Relaxed structures: P-4m2 InGaP2(001) [zincblende (100)] on P4/nmm BiOI(001)

2 cells of InGaP2(001) on 2 of BiOI(001), with [110] along [110]; the film is strained by +0.2% and +0.2% in the plane and −0.2% along its normal. The learned potential PET-MAD placed the film on the substrate, for up to three pairs of terminations. DFT then relaxed up to 6 Å on each side of the interface, with the rest of the substrate held and the rest of the film rigid, and the same atoms of each slab alone.

The interface (8 Bi, 8 Ga, 8 I, 8 In, 8 O and 16 P atoms), relaxed in r2SCAN+rVV10:
56
Lattice="3.9947 3.9947 0 -3.9947 3.9947 0 0 0 51.84" pbc="T T F"
I -1.999 3.998 6.549
I 1.996 3.998 6.549
Bi -0.003 1.995 8.408
Bi -0.003 5.989 8.408
O 0 0 9.625
O 0 3.994 9.625
O -1.998 5.99 9.624
O 1.997 5.99 9.624
Bi -1.997 3.995 10.845
Bi 1.997 3.995 10.845
I 0 1.997 12.688
I 0 5.992 12.688
I -1.997 3.995 15.789
I 1.997 3.995 15.789
Bi 0 1.997 17.632
Bi 0 5.992 17.632
O 1.997 1.997 18.849
O -1.998 1.998 18.853
O -3.994 3.994 18.85
O 0 3.995 18.85
Bi -1.997 4.005 20.064
Bi 1.998 3.986 20.064
I -0.017 1.996 21.907
I 0.013 5.991 21.908
In -2.003 5.976 24.606
P -2.003 3.625 25.045
P 1.991 4.332 25.046
Ga -0.006 3.978 26.42
Ga -0.006 7.973 26.42
P 0.005 1.98 27.747
P -0.018 5.975 27.747
In -2.004 5.975 29.289
In 1.991 5.975 29.289
P -2.004 3.978 30.833
P 1.991 3.978 30.833
Ga -0.007 3.978 32.136
Ga -0.007 7.973 32.136
P -0.007 1.98 33.44
P -0.007 5.975 33.44
In -2.004 5.975 34.984
In 1.991 5.975 34.984
P -2.004 3.978 36.528
P 1.991 3.978 36.528
Ga -0.007 3.978 37.831
Ga -0.007 7.973 37.831
P -0.007 1.98 39.134
P -0.007 5.975 39.134
In -2.004 5.975 40.679
In 1.991 5.975 40.679
P -2.003 3.964 42.222
P 1.995 3.991 42.221
Ga -0.005 3.98 43.547
Ga -0.002 7.975 43.554
P 0.359 1.987 44.941
P -0.359 5.976 44.936
In 1.999 5.962 45.276

The strained slab of P-4m2 InGaP2(001) [zincblende (100)] alone (8 Ga, 8 In and 16 P atoms), relaxed in r2SCAN+rVV10:
32
Lattice="3.9947 3.9947 0 -3.9947 3.9947 0 0 0 33.6" pbc="T T F"
In -2.011 5.976 6.511
P -2.008 3.618 6.843
P 1.986 4.338 6.843
Ga -0.014 3.974 8.231
Ga -0.012 7.968 8.231
P 0.004 1.975 9.561
P -0.024 5.97 9.561
In -2.007 5.97 11.102
In 1.987 5.97 11.102
P -2.007 3.972 12.646
P 1.987 3.972 12.646
Ga -0.01 3.972 13.949
Ga -0.01 7.967 13.949
P -0.01 1.975 15.252
P -0.01 5.97 15.252
In -2.007 5.97 16.797
In 1.987 5.97 16.797
P -2.007 3.972 18.341
P 1.987 3.972 18.341
Ga -0.01 3.972 19.644
Ga -0.01 7.967 19.644
P -0.01 1.975 20.947
P -0.01 5.97 20.947
In -2.007 5.97 22.492
In 1.987 5.97 22.492
P -2.007 3.958 24.035
P 1.992 3.986 24.034
Ga -0.008 3.974 25.36
Ga -0.006 7.969 25.367
P -0.362 5.971 26.749
P 0.356 1.982 26.754
In 1.995 5.957 27.089

The interface (8 Bi, 8 Ga, 8 I, 8 In, 8 O and 16 P atoms), relaxed in r2SCAN+rVV10:
56
Lattice="3.9947 3.9947 0 -3.9947 3.9947 0 0 0 51.84" pbc="T T F"
I -1.999 3.998 6.627
I 1.996 3.998 6.627
Bi -0.003 1.995 8.485
Bi -0.003 5.989 8.485
O 0 0 9.702
O 0 3.994 9.702
O -1.998 5.99 9.702
O 1.997 5.99 9.702
Bi -1.997 3.995 10.922
Bi 1.997 3.995 10.922
I 0 1.997 12.765
I 0 5.992 12.765
I -1.997 3.995 15.867
I 1.997 3.995 15.867
Bi 0 1.997 17.71
Bi 0 5.992 17.71
O -1.998 1.997 18.924
O 1.997 1.998 18.922
O 0 3.995 18.923
O 3.994 3.995 18.922
Bi -1.998 4.002 20.141
Bi 1.997 3.988 20.141
I -0.008 1.997 21.959
I 0.005 5.991 21.961
Ga -2 5.986 24.681
P -2.001 3.795 24.854
P 1.994 4.182 24.854
In -0.004 3.989 26.481
In -0.003 7.984 26.481
P -0.005 1.991 28.035
P -0.002 5.986 28.035
Ga -2.001 5.987 29.334
Ga 1.994 5.987 29.334
P -2.001 3.99 30.637
P 1.994 3.99 30.637
In -0.004 3.99 32.181
In -0.003 7.985 32.181
P -0.004 1.992 33.726
P -0.003 5.987 33.726
Ga -2.001 5.987 35.029
Ga 1.994 5.987 35.029
P -2.001 3.99 36.332
P 1.994 3.99 36.332
In -0.004 3.99 37.876
In -0.003 7.985 37.876
P -0.004 1.992 39.421
P -0.003 5.987 39.421
Ga -2.001 5.987 40.724
Ga 1.994 5.987 40.724
P -2.005 3.994 42.016
P 1.991 3.987 42.016
In -0.008 3.993 43.569
In 3.988 3.991 43.57
P 0.193 1.996 45.203
P -0.184 5.989 45.202
Ga -1.993 1.995 45.295

The strained slab of P-4m2 InGaP2(001) [zincblende (100)] alone (8 Ga, 8 In and 16 P atoms), relaxed in r2SCAN+rVV10:
32
Lattice="3.9947 3.9947 0 -3.9947 3.9947 0 0 0 33.6" pbc="T T F"
Ga 1.988 1.991 6.536
P -2.005 3.8 6.62
P 1.987 4.177 6.62
In -0.011 3.986 8.257
In 3.985 3.987 8.254
P -0.013 1.988 9.81
P -0.008 5.984 9.809
Ga 1.987 1.991 11.103
Ga 1.987 5.986 11.103
P -2.008 3.988 12.406
P 1.987 3.988 12.406
In -0.011 3.988 13.951
In 3.984 3.988 13.951
P -0.011 1.991 15.495
P -0.011 5.986 15.495
Ga 1.987 1.991 16.798
Ga 1.987 5.986 16.798
P -2.008 3.988 18.101
P 1.987 3.988 18.101
In -0.011 3.988 19.645
In 3.984 3.988 19.645
P -0.011 1.991 21.19
P -0.011 5.986 21.19
Ga 1.987 1.991 22.493
Ga 1.987 5.986 22.493
P -2.012 3.992 23.785
P 1.984 3.986 23.785
In -0.015 3.991 25.338
In 3.981 3.99 25.339
P 0.186 1.995 26.972
P -0.192 5.987 26.971
Ga 1.995 5.988 27.064
